Relaxed structures from a DFT study of these cases:
- tetrakis(dimethylamido)hafnium adsorbed on a full inhibitor layer of butylphosphonic acid (bound by BuPO3H2 + H* → PC4H10O3* + H2; 5.1 per nm²) on Si(100)-(2×1), with one H on each dimer atom
- the reaction [C4H9O3P]H* + Hf(NMe2)4 → [C4H9O3P]Hf(NMe2)3* + HNMe2 (Hf(NMe2)4 = tetrakis(dimethylamido)hafnium) at a full inhibitor layer of butylphosphonic acid (bound by BuPO3H2 + H* → PC4H10O3* + H2; 5.1 per nm²) on Si(100)-(2×1), with one H on each dimer atom
- the reaction Si-H* + Hf(NMe2)4 → Si-NMe2* + HfH(NMe2)3 (Hf(NMe2)4 = tetrakis(dimethylamido)hafnium) at a full inhibitor layer of butylphosphonic acid (bound by BuPO3H2 + H* → PC4H10O3* + H2; 5.1 per nm²) on Si(100)-(2×1), with one H on each dimer atom
- the reaction Si-H* + Hf(NMe2)4 → Si-Hf(NMe2)3* + HNMe2 (Hf(NMe2)4 = tetrakis(dimethylamido)hafnium) at a full inhibitor layer of butylphosphonic acid (bound by BuPO3H2 + H* → PC4H10O3* + H2; 5.1 per nm²) on Si(100)-(2×1), with one H on each dimer atom
- tetrakis(dimethylamido)hafnium adsorbed on a full inhibitor layer of butylphosphonic acid (bound by BuPO3H2 + H* → PC4H10O3* + H2; 5.1 per nm²), less one molecule per cell, on Si(100)-(2×1), with one H on each dimer atom
- the reaction [C4H9O3P]H* + Hf(NMe2)4 → [C4H9O3P]Hf(NMe2)3* + HNMe2 (Hf(NMe2)4 = tetrakis(dimethylamido)hafnium) at a full inhibitor layer of butylphosphonic acid (bound by BuPO3H2 + H* → PC4H10O3* + H2; 5.1 per nm²), less one molecule per cell, on Si(100)-(2×1), with one H on each dimer atom
- the reaction Si-H* + Hf(NMe2)4 → Si-NMe2* + HfH(NMe2)3 (Hf(NMe2)4 = tetrakis(dimethylamido)hafnium) at a full inhibitor layer of butylphosphonic acid (bound by BuPO3H2 + H* → PC4H10O3* + H2; 5.1 per nm²), less one molecule per cell, on Si(100)-(2×1), with one H on each dimer atom
- the reaction Si-H* + Hf(NMe2)4 → Si-Hf(NMe2)3* + HNMe2 (Hf(NMe2)4 = tetrakis(dimethylamido)hafnium) at a full inhibitor layer of butylphosphonic acid (bound by BuPO3H2 + H* → PC4H10O3* + H2; 5.1 per nm²), less one molecule per cell, on Si(100)-(2×1), with one H on each dimer atom

They can include metastable forms and reference structures, such as a clean host or a free molecule. Learned potentials proposed many of the starting structures, and made any amorphous part.

A slab (C28H93HfN4O15P5Si56), relaxed in r2SCAN+rVV10 with the first 32 atoms held:
202
Lattice="10.8715 0 0 0 10.8715 0 0 0 35" pbc="T T F"
H 0.806 0.806 6.005
H 6.239 0.804 6
H 1.912 1.912 6.005
H 7.35 1.914 6
H 3.524 3.524 6.005
H 8.957 3.522 6
H 4.63 4.63 6.005
H 10.068 4.632 6
H 0.804 6.239 6
H 6.242 6.242 6.005
H 7.348 7.348 6.005
H 1.914 7.35 6
H 3.522 8.957 6
H 8.959 8.959 6.005
H 4.632 10.068 6
H 10.066 10.066 6.005
Si 0 0 6.928
Si 5.436 0 6.928
Si 2.718 2.718 6.928
Si 8.154 2.718 6.928
Si 0 5.436 6.928
Si 5.436 5.436 6.928
Si 2.718 8.154 6.928
Si 8.154 8.154 6.928
Si 4.077 1.359 8.287
Si 9.513 1.359 8.287
Si 1.359 4.077 8.287
Si 6.795 4.077 8.287
Si 4.077 6.795 8.287
Si 9.513 6.795 8.287
Si 1.359 9.513 8.287
Si 6.795 9.513 8.287
Si 5.448 2.712 9.643
Si 10.848 2.735 9.642
Si 8.165 5.407 9.638
Si 0.038 8.126 9.627
Si 5.407 8.18 9.644
Si 2.737 10.85 9.641
Si 8.129 0.027 9.65
Si 2.71 5.45 9.66
Si 1.37 1.365 10.922
Si 6.768 6.773 10.913
Si 9.55 9.518 10.894
Si 4.084 4.07 10.972
Si 6.771 1.378 11.073
Si 9.493 4.06 11.068
Si 1.374 6.81 11.076
Si 4.072 9.522 11.082
Si 0.026 0.003 12.242
Si 8.185 8.127 12.15
Si 2.723 2.688 12.287
Si 5.428 5.448 12.314
Si 0.009 5.417 12.419
Si 5.396 0.045 12.475
Si 8.122 2.718 12.487
Si 2.724 8.175 12.499
Si 9.474 6.839 13.644
Si 6.891 9.464 13.558
Si 9.558 1.274 13.691
Si 1.398 4.013 13.702
Si 3.984 1.422 13.847
Si 6.719 4.133 13.801
Si 4.095 6.743 13.805
Si 1.327 9.618 13.767
Si 6.014 7.701 14.772
Si 8.718 10.247 14.795
Si 0.415 2.261 14.913
Si 7.674 6 14.883
Si 10.417 8.587 14.869
Si 4.887 3.26 14.997
Si 3.134 4.924 15.006
Si 2.11 0.587 15.071
H 0.038 2.607 16.312
H 10.711 8.217 16.277
O 5.955 8.257 16.349
O 7.759 2.016 16.352
H 5.219 2.942 16.395
O 8.33 10.465 16.4
O 8.043 5.997 16.545
O 2.597 5.22 16.562
O 2.196 0.323 16.72
O 5.914 0.34 16.808
H 8.316 2.676 16.87
P 7.337 0.659 17.023
O 0.158 5.506 16.999
H 10.352 4.796 17.15
O 3.6 8.36 17.193
P 4.998 7.791 17.495
O 8.962 3.888 17.6
O 4.968 6.295 17.595
P 1.52 5.106 17.701
H 5.816 5.209 17.749
H 3.262 2.716 17.773
O 6.526 4.436 17.843
P 7.959 4.998 17.75
H 3.347 9.18 17.848
H 4.597 1.568 17.982
H 9.841 9.499 18.129
P 2.506 0.544 18.253
H 0.73 9.475 18.28
C 3.645 1.908 18.395
O 1.427 3.79 18.371
H 1.791 7.37 18.442
C 7.889 0.588 18.721
H 10.654 8.062 18.728
H 8.953 0.842 18.757
H 6.782 8.498 18.832
C 10.678 9.16 18.755
O 3.101 10.121 18.763
C 1.973 6.386 18.87
O 1.239 0.877 19.047
H 3.056 6.289 18.974
C 5.697 8.542 18.964
H 5.418 9.599 18.974
H 7.838 10.394 18.962
H 7.859 6.959 19.097
C 8.295 5.969 19.224
H 9.378 6.116 19.245
H 4.141 4.407 19.283
H 9.91 2.534 19.399
H 5.999 1.255 19.458
H 7.268 2.444 19.596
C 7.054 1.378 19.707
C 3.736 2.379 19.843
H 5.531 3.568 19.907
C 4.46 3.699 20.053
H 0.226 6.373 20.148
H 5.358 6.736 20.077
H 8.611 8.866 20.056
N 10.555 9.651 20.118
H 2.729 2.5 20.231
H 10.009 4.093 20.185
C 1.303 6.199 20.228
C 5.25 7.814 20.227
H 1.105 2.93 20.253
C 10.019 3.02 20.365
H 7.874 4.215 20.426
H 4.184 7.992 20.358
H 4.181 1.597 20.463
H 1.427 5.156 20.521
C 7.789 5.298 20.515
H 6.721 5.486 20.622
C 9.474 8.921 20.735
H 3.597 9.893 20.785
Hf 0.668 0.344 21.041
N 0.427 2.63 20.961
H 9.201 2.747 21.028
H 9.761 7.886 20.953
H 1.708 8.155 21.005
C 7.282 0.923 21.14
H 6.961 10.754 21.221
H 2.963 6.968 21.322
C 1.883 7.115 21.301
H 7.076 8.165 21.283
H 8.353 0.897 21.355
C 4.177 4.276 21.433
H 3.135 4.584 21.518
C 6.005 8.258 21.47
H 4.784 5.157 21.639
H 9.6 5.73 21.589
H 5.827 9.32 21.622
H 9.126 9.39 21.654
C 8.523 5.757 21.775
C 3.587 10.229 21.817
H 5.469 1.761 21.958
H 8.288 6.802 21.975
H 4.498 10.817 21.995
N 2.415 0.144 22.094
H 6.853 2.82 22.098
H 0.435 4.391 22.142
C 6.54 1.776 22.153
C 0.688 3.334 22.226
H 4.371 3.55 22.226
H 1.741 3.235 22.483
H 3.645 9.357 22.487
H 5.958 6.464 22.694
C 1.354 6.872 22.709
C 5.647 7.506 22.744
N 10.374 0.369 22.759
H 0.264 6.945 22.761
H 0.482 9.358 22.838
H 8.613 3.921 22.927
H 4.572 7.517 22.934
H 0.096 2.9 23.025
C 8.225 4.935 23.019
H 9.109 2.011 23.11
H 1.644 5.886 23.077
H 6.691 1.432 23.177
H 7.153 4.854 23.213
C 2.547 0.687 23.437
H 1.764 7.605 23.408
C 10.692 9.99 23.439
H 3.392 1.394 23.487
C 9.484 1.117 23.603
H 6.141 7.952 23.611
H 9.788 9.397 23.645
H 1.646 1.208 23.757
H 8.607 0.518 23.89
H 8.688 5.385 23.9
H 2.761 10.764 24.169
H 0.326 10.169 24.399
H 9.973 1.427 24.544

A slab (C26H86HfN3O15P5Si56), relaxed in r2SCAN+rVV10 with the first 32 atoms held:
192
Lattice="10.8715 0 0 0 10.8715 0 0 0 35" pbc="T T F"
H 0.806 0.806 6.005
H 6.239 0.804 6
H 1.912 1.912 6.005
H 7.35 1.914 6
H 3.524 3.524 6.005
H 8.957 3.522 6
H 4.63 4.63 6.005
H 10.068 4.632 6
H 0.804 6.239 6
H 6.242 6.242 6.005
H 7.348 7.348 6.005
H 1.914 7.35 6
H 3.522 8.957 6
H 8.959 8.959 6.005
H 4.632 10.068 6
H 10.066 10.066 6.005
Si 0 0 6.928
Si 5.436 0 6.928
Si 2.718 2.718 6.928
Si 8.154 2.718 6.928
Si 0 5.436 6.928
Si 5.436 5.436 6.928
Si 2.718 8.154 6.928
Si 8.154 8.154 6.928
Si 4.077 1.359 8.287
Si 9.513 1.359 8.287
Si 1.359 4.077 8.287
Si 6.795 4.077 8.287
Si 4.077 6.795 8.287
Si 9.513 6.795 8.287
Si 1.359 9.513 8.287
Si 6.795 9.513 8.287
Si 5.451 2.706 9.647
Si 10.844 2.737 9.642
Si 8.174 5.407 9.632
Si 0.028 8.126 9.633
Si 5.41 8.181 9.643
Si 2.739 10.854 9.633
Si 8.132 0.025 9.658
Si 2.707 5.453 9.659
Si 1.363 1.359 10.911
Si 6.791 6.783 10.902
Si 9.537 9.507 10.916
Si 4.087 4.073 10.964
Si 6.78 1.377 11.087
Si 9.484 4.058 11.072
Si 1.36 6.802 11.078
Si 4.082 9.54 11.071
Si 8.162 8.131 12.199
Si 0.029 10.866 12.239
Si 2.707 2.694 12.262
Si 5.474 5.439 12.278
Si 10.859 5.41 12.433
Si 5.409 0.044 12.492
Si 8.127 2.718 12.511
Si 2.724 8.191 12.457
Si 6.879 9.465 13.643
Si 9.577 1.264 13.696
Si 1.38 3.99 13.697
Si 4.142 6.77 13.691
Si 9.451 6.827 13.679
Si 3.984 1.455 13.812
Si 6.714 4.14 13.829
Si 1.338 9.61 13.759
Si 8.74 10.255 14.838
Si 3.131 5.023 14.871
Si 5.96 7.707 14.856
Si 10.429 8.579 14.865
Si 2.16 0.573 15.046
Si 0.424 2.232 14.952
Si 4.843 3.3 15.006
Si 7.647 6.006 14.951
H 10.793 2.536 16.31
O 2.512 5.738 16.261
H 10.739 8.199 16.266
H 5.155 2.93 16.4
O 5.726 8.267 16.422
O 7.788 1.984 16.453
O 8.431 10.455 16.466
O 8.023 5.942 16.61
O 2.49 0.22 16.67
H 8.359 2.647 16.949
O 0.167 5.402 17.009
O 6.039 0.253 17.062
P 7.462 0.626 17.17
H 10.383 4.689 17.231
O 1.896 3.554 17.394
P 1.657 5.01 17.369
O 3.455 8.25 17.495
O 8.993 3.858 17.701
P 4.925 7.753 17.659
P 7.961 4.944 17.819
H 5.831 5.075 17.844
O 4.984 6.265 17.762
O 6.537 4.33 17.892
H 3.599 2.662 17.992
H 3.198 9.012 18.098
P 2.491 0.605 18.182
H 4.728 1.315 18.236
H 0.47 9.121 18.189
H 9.617 8.833 18.404
C 3.783 1.757 18.564
O 1.135 1.056 18.721
H 1.85 6.927 18.725
C 8.141 0.587 18.829
H 9.124 1.07 18.824
H 3.165 5.807 18.949
C 2.078 5.871 18.874
H 10.786 7.593 18.873
C 10.606 8.676 18.861
O 2.756 10.199 19.034
H 8.335 10.394 18.999
H 6.682 8.541 19.054
C 5.589 8.571 19.108
H 5.304 9.625 19.058
H 7.666 6.839 19.236
C 8.222 5.903 19.305
H 9.283 6.159 19.341
H 6.203 0.862 19.729
H 10.696 2.636 19.783
H 4.059 4.158 19.845
C 7.247 1.113 19.943
H 7.3 2.204 19.978
C 3.741 2.054 20.064
C 1.422 5.329 20.135
H 0.329 5.402 20.066
H 5.516 3.254 20.153
H 1.644 4.263 20.237
N 10.689 9.258 20.186
H 5.3 6.819 20.332
H 2.697 2.166 20.4
C 4.468 3.337 20.443
H 8.18 4.07 20.435
C 5.056 7.887 20.369
H 3.962 7.952 20.377
C 7.801 5.09 20.536
Hf 1.14 10.73 20.544
H 4.169 1.211 20.618
H 6.711 5.011 20.557
H 8.74 8.613 20.649
C 10.413 2.559 20.833
H 9.317 2.508 20.894
C 9.745 8.668 21.094
H 1.736 7.157 21.211
H 7.479 10.299 21.208
C 7.645 0.503 21.279
H 10.701 3.489 21.341
H 8.721 0.623 21.426
H 3.015 5.983 21.391
C 1.927 6.087 21.357
H 10.034 7.642 21.354
N 0.15 1.412 21.478
H 6.683 8.525 21.615
C 5.59 8.486 21.66
H 5.246 9.523 21.742
C 8.308 5.664 21.849
H 9.392 5.78 21.776
C 4.339 3.655 21.925
H 7.9 6.669 21.998
H 9.665 9.242 22.021
H 3.289 3.677 22.226
H 4.77 4.628 22.168
H 5.798 0.886 22.342
N 2.052 10.17 22.305
H 3.257 1.02 22.489
C 6.871 1.051 22.464
H 4.841 2.907 22.541
H 7.029 2.125 22.577
H 0.898 8.437 22.644
C 1.336 5.623 22.681
H 1.413 4.54 22.792
H 0.278 5.881 22.768
C 10.756 1.488 22.903
H 5.614 6.691 22.869
H 4.087 7.567 22.919
C 5.171 7.69 22.886
H 8.496 3.82 22.963
C 7.991 4.785 23.049
C 2.966 0.136 23.055
H 9.676 1.556 23.109
H 6.919 4.593 23.135
C 1.579 9.105 23.166
H 0.34 2.387 23.35
H 3.882 10.465 23.336
H 0.268 0.615 23.428
H 7.173 0.569 23.397
H 1.853 6.08 23.528
H 2.407 8.497 23.556
H 5.485 8.177 23.811
H 2.507 0.488 23.993
H 8.322 5.251 23.979
H 1.05 9.507 24.047
